Relaxed structures: P-6m2 TaN(10-10) on Cmmm Nb5B6(010)

5 cells of TaN(10-10) on 4 of Nb5B6(010), with [1-21-6] along [100]; the film is strained by +1.2% and −2.6% in the plane and +0.4% along its normal. The learned potential PET-MAD placed the film on the substrate, for up to three pairs of terminations. DFT then relaxed up to 6 Å on each side of the interface, with the rest of the substrate held and the rest of the film rigid, and the same atoms of each slab alone.

The interface (48 B, 25 N, 40 Nb and 25 Ta atoms), relaxed in r2SCAN+rVV10:
138
Lattice="6.3034 0 0 0 6.5985 0 0 0 48" pbc="T T F"
Nb 1.574 3.298 7.101
Nb 4.726 3.298 7.101
Nb 1.574 6.598 7.101
Nb 4.726 6.598 7.101
B 3.15 1.646 7.805
B 6.301 1.646 7.805
B 3.15 4.945 7.805
B 6.301 4.945 7.805
B 1.573 1.648 8.746
B 4.725 1.648 8.746
B 1.573 4.947 8.746
B 4.725 4.947 8.746
Nb 3.148 3.298 9.646
Nb 6.3 3.298 9.646
Nb 3.148 6.597 9.646
Nb 6.3 6.597 9.646
B 1.573 1.649 10.546
B 4.724 1.649 10.546
B 1.573 4.948 10.546
B 4.724 4.948 10.546
B 3.15 1.65 11.499
B 6.302 1.65 11.499
B 3.15 4.949 11.499
B 6.302 4.949 11.499
Nb 1.576 0 12.232
Nb 4.728 0 12.232
Nb 1.576 3.299 12.232
Nb 4.728 3.299 12.232
Nb 0 1.65 14.055
Nb 3.152 1.65 14.055
Nb 0 4.949 14.055
Nb 3.152 4.949 14.055
B 1.576 0 14.804
B 4.728 0 14.804
B 1.576 3.299 14.804
B 4.728 3.299 14.804
B 0 0 15.84
B 3.152 0 15.84
B 0 3.299 15.84
B 3.152 3.299 15.84
Nb 1.576 1.65 16.59
Nb 4.728 1.65 16.59
Nb 1.576 4.949 16.59
Nb 4.728 4.949 16.59
Nb 0 0 18.412
Nb 3.152 0 18.412
Nb 0 3.299 18.412
Nb 3.152 3.299 18.412
B 1.576 1.65 19.149
B 4.728 1.65 19.149
B 1.576 4.949 19.149
B 4.728 4.949 19.149
B 0 1.65 20.11
B 3.152 1.65 20.11
B 0 4.949 20.11
B 3.152 4.949 20.11
Nb 1.576 0 21.011
Nb 4.728 0 21.011
Nb 1.576 3.299 21.011
Nb 4.728 3.299 21.011
B 0 1.65 21.913
B 3.152 1.65 21.913
B 0 4.949 21.913
B 3.152 4.949 21.913
B 1.576 1.65 22.874
B 4.728 1.65 22.874
B 1.576 4.949 22.874
B 4.728 4.949 22.874
Nb 0.001 3.3 23.597
Nb 3.154 3.299 23.601
Nb 3.151 6.595 23.603
Nb 6.302 6.596 23.599
Nb 1.572 1.658 25.441
Nb 4.733 1.644 25.454
Nb 1.581 4.945 25.455
Nb 4.744 4.945 25.459
B 6.302 0.004 26.234
B 0.005 3.288 26.215
B 3.152 6.594 26.212
B 3.175 3.304 26.251
B 1.575 0.022 27.135
B 1.614 3.281 27.156
B 4.736 3.303 27.161
B 4.735 6.588 27.153
Nb 3.135 1.623 28.029
Nb 6.254 1.687 28.047
Nb 0.187 4.892 28.038
Nb 3.132 5.008 28.088
N 0.353 3.084 29.908
N 1.669 5.611 29.906
N 5.513 0.529 30.016
N 4.157 4.486 30.01
N 2.953 1.787 30.056
Ta 1.053 1.12 30.739
Ta 4.83 2.457 30.734
Ta 2.291 3.743 30.725
Ta 3.567 6.413 30.712
Ta 6.07 5.092 30.788
N 2.309 0.454 32.44
N 1.046 4.418 32.44
N 6.085 1.793 32.452
N 3.559 3.111 32.451
N 4.813 5.76 32.458
Ta 4.194 1.13 33.298
Ta 1.673 2.443 33.296
Ta 5.452 3.765 33.3
Ta 2.931 5.086 33.297
Ta 0.414 6.41 33.3
N 5.454 0.468 34.999
N 2.933 1.788 34.999
N 0.411 3.107 34.999
N 4.193 4.427 34.999
N 1.672 5.747 34.999
Ta 1.041 1.127 35.852
Ta 4.823 2.446 35.852
Ta 2.301 3.766 35.852
Ta 6.083 5.086 35.852
Ta 3.562 6.405 35.852
N 2.301 0.466 37.537
N 6.083 1.785 37.537
N 3.562 3.105 37.537
N 1.04 4.425 37.537
N 4.823 5.745 37.537
Ta 4.194 1.126 38.392
Ta 1.673 2.446 38.392
Ta 5.455 3.765 38.392
Ta 2.934 5.085 38.392
Ta 0.412 6.405 38.392
N 5.456 0.47 40.077
N 2.935 1.79 40.077
N 0.413 3.109 40.077
N 4.195 4.429 40.077
N 1.674 5.749 40.077
Ta 1.044 1.13 40.929
Ta 4.826 2.449 40.929
Ta 2.304 3.769 40.929
Ta 6.086 5.089 40.929
Ta 3.565 6.408 40.929

The strained slab of P-6m2 TaN(10-10) alone (25 N and 25 Ta atoms), relaxed in r2SCAN+rVV10:
50
Lattice="6.3034 0 0 0 6.5985 0 0 0 24" pbc="T T F"
N 5.467 0.455 6.584
N 2.945 1.774 6.585
N 0.424 3.094 6.584
N 4.206 4.413 6.585
N 1.685 5.733 6.585
Ta 1.054 1.115 7.19
Ta 4.837 2.434 7.19
Ta 2.315 3.754 7.19
Ta 6.097 5.074 7.19
Ta 3.576 6.393 7.19
N 2.315 0.455 8.948
N 6.097 1.775 8.948
N 3.576 3.094 8.948
N 1.054 4.414 8.948
N 4.836 5.734 8.948
Ta 4.206 1.115 9.791
Ta 1.685 2.435 9.791
Ta 5.467 3.755 9.791
Ta 2.945 5.074 9.791
Ta 0.424 6.394 9.791
N 5.467 0.456 11.495
N 2.946 1.776 11.495
N 0.424 3.095 11.495
N 4.206 4.415 11.495
N 1.685 5.735 11.495
Ta 1.054 1.115 12.348
Ta 4.836 2.434 12.348
Ta 2.314 3.754 12.348
Ta 6.096 5.074 12.348
Ta 3.575 6.393 12.348
N 2.314 0.454 14.033
N 6.096 1.773 14.033
N 3.575 3.093 14.033
N 1.054 4.413 14.033
N 4.836 5.732 14.033
Ta 4.207 1.114 14.888
Ta 1.686 2.434 14.888
Ta 5.468 3.753 14.888
Ta 2.947 5.073 14.888
Ta 0.425 6.393 14.888
N 5.469 0.458 16.573
N 2.948 1.778 16.573
N 0.426 3.097 16.573
N 4.208 4.417 16.573
N 1.687 5.737 16.573
Ta 1.057 1.118 17.425
Ta 4.839 2.437 17.425
Ta 2.317 3.757 17.425
Ta 6.099 5.077 17.425
Ta 3.578 6.396 17.425

The interface (48 B, 25 N, 40 Nb and 25 Ta atoms), relaxed in r2SCAN+rVV10:
138
Lattice="6.3034 0 0 0 6.5985 0 0 0 48" pbc="T T F"
Nb 3.15 1.648 7.105
Nb 6.301 1.648 7.105
Nb 3.15 4.948 7.105
Nb 6.301 4.948 7.105
B 1.574 3.294 7.843
B 4.726 3.294 7.843
B 1.574 6.593 7.843
B 4.726 6.593 7.843
B 3.151 3.297 8.826
B 6.302 3.297 8.826
B 3.151 6.597 8.826
B 6.302 6.597 8.826
Nb 1.577 1.647 9.583
Nb 4.729 1.647 9.583
Nb 1.577 4.946 9.583
Nb 4.729 4.946 9.583
Nb 0 0.001 11.408
Nb 3.152 0.001 11.408
Nb 0 3.3 11.408
Nb 3.152 3.3 11.408
B 1.576 1.65 12.139
B 4.728 1.65 12.139
B 1.576 4.949 12.139
B 4.728 4.949 12.139
B 0 1.65 13.099
B 3.152 1.65 13.099
B 0 4.949 13.099
B 3.152 4.949 13.099
Nb 1.576 0 14.001
Nb 4.728 0 14.001
Nb 1.576 3.299 14.001
Nb 4.728 3.299 14.001
B 0 1.65 14.903
B 3.152 1.65 14.903
B 0 4.949 14.903
B 3.152 4.949 14.903
B 1.576 1.65 15.864
B 4.728 1.65 15.864
B 1.576 4.949 15.864
B 4.728 4.949 15.864
Nb 0 0 16.601
Nb 3.152 0 16.601
Nb 0 3.299 16.601
Nb 3.152 3.299 16.601
Nb 1.576 1.65 18.423
Nb 4.728 1.65 18.423
Nb 1.576 4.949 18.423
Nb 4.728 4.949 18.423
B 0 0 19.173
B 3.152 0 19.173
B 0 3.299 19.173
B 3.152 3.299 19.173
B 1.576 0 20.208
B 4.728 0 20.208
B 1.576 3.299 20.208
B 4.728 3.299 20.208
Nb 0 1.65 20.958
Nb 3.152 1.65 20.958
Nb 0 4.949 20.958
Nb 3.152 4.949 20.958
Nb 1.576 0 22.78
Nb 4.728 0 22.78
Nb 1.576 3.299 22.78
Nb 4.728 3.299 22.78
B 0.001 1.649 23.516
B 3.152 1.649 23.523
B 0.001 4.949 23.522
B 3.152 4.952 23.522
B 1.578 1.647 24.476
B 4.729 1.65 24.476
B 1.576 4.955 24.48
B 4.729 4.952 24.481
Nb 3.155 0.001 25.387
Nb 0.009 3.293 25.39
Nb 3.145 3.315 25.384
Nb 0.007 6.595 25.38
B 4.731 1.641 26.299
B 1.569 1.658 26.296
B 1.577 4.955 26.32
B 4.744 4.955 26.323
B 0.005 1.636 27.177
B 3.154 1.682 27.168
B 3.171 4.936 27.191
B 0.002 4.959 27.193
Nb 1.716 0.021 28.009
Nb 4.708 3.28 28.016
Nb 4.692 0.026 28.081
Nb 1.527 3.306 28.061
N 3.262 0.568 29.907
N 0.816 2.071 30.016
N 1.954 4.615 29.95
N 5.758 6.047 30.025
N 4.552 3.341 30.064
Ta 5.168 1.37 30.719
Ta 3.895 5.296 30.73
Ta 1.366 0.032 30.801
Ta 2.653 2.671 30.752
Ta 0.124 4.002 30.75
N 3.91 2.006 32.449
N 2.649 5.967 32.448
N 0.111 0.711 32.465
N 1.384 3.339 32.465
N 5.158 4.662 32.461
Ta 4.532 0.038 33.307
Ta 2.015 1.361 33.31
Ta 5.794 2.679 33.31
Ta 3.274 3.994 33.309
Ta 0.749 5.314 33.312
N 3.273 0.698 35.01
N 0.752 2.018 35.01
N 4.534 3.338 35.01
N 2.013 4.657 35.01
N 5.794 5.977 35.01
Ta 1.381 0.037 35.863
Ta 5.163 1.357 35.863
Ta 2.642 2.676 35.863
Ta 0.12 3.996 35.863
Ta 3.902 5.316 35.863
N 0.12 0.696 37.548
N 3.902 2.016 37.548
N 1.381 3.335 37.548
N 5.163 4.655 37.548
N 2.642 5.975 37.548
Ta 4.535 0.037 38.403
Ta 2.014 1.356 38.403
Ta 5.795 2.676 38.403
Ta 3.274 3.996 38.403
Ta 0.753 5.315 38.403
N 3.275 0.7 40.088
N 0.754 2.02 40.088
N 4.536 3.34 40.088
N 2.014 4.659 40.088
N 5.797 5.979 40.088
Ta 1.384 0.04 40.941
Ta 5.166 1.36 40.941
Ta 2.645 2.68 40.941
Ta 0.123 3.999 40.941
Ta 3.905 5.319 40.941
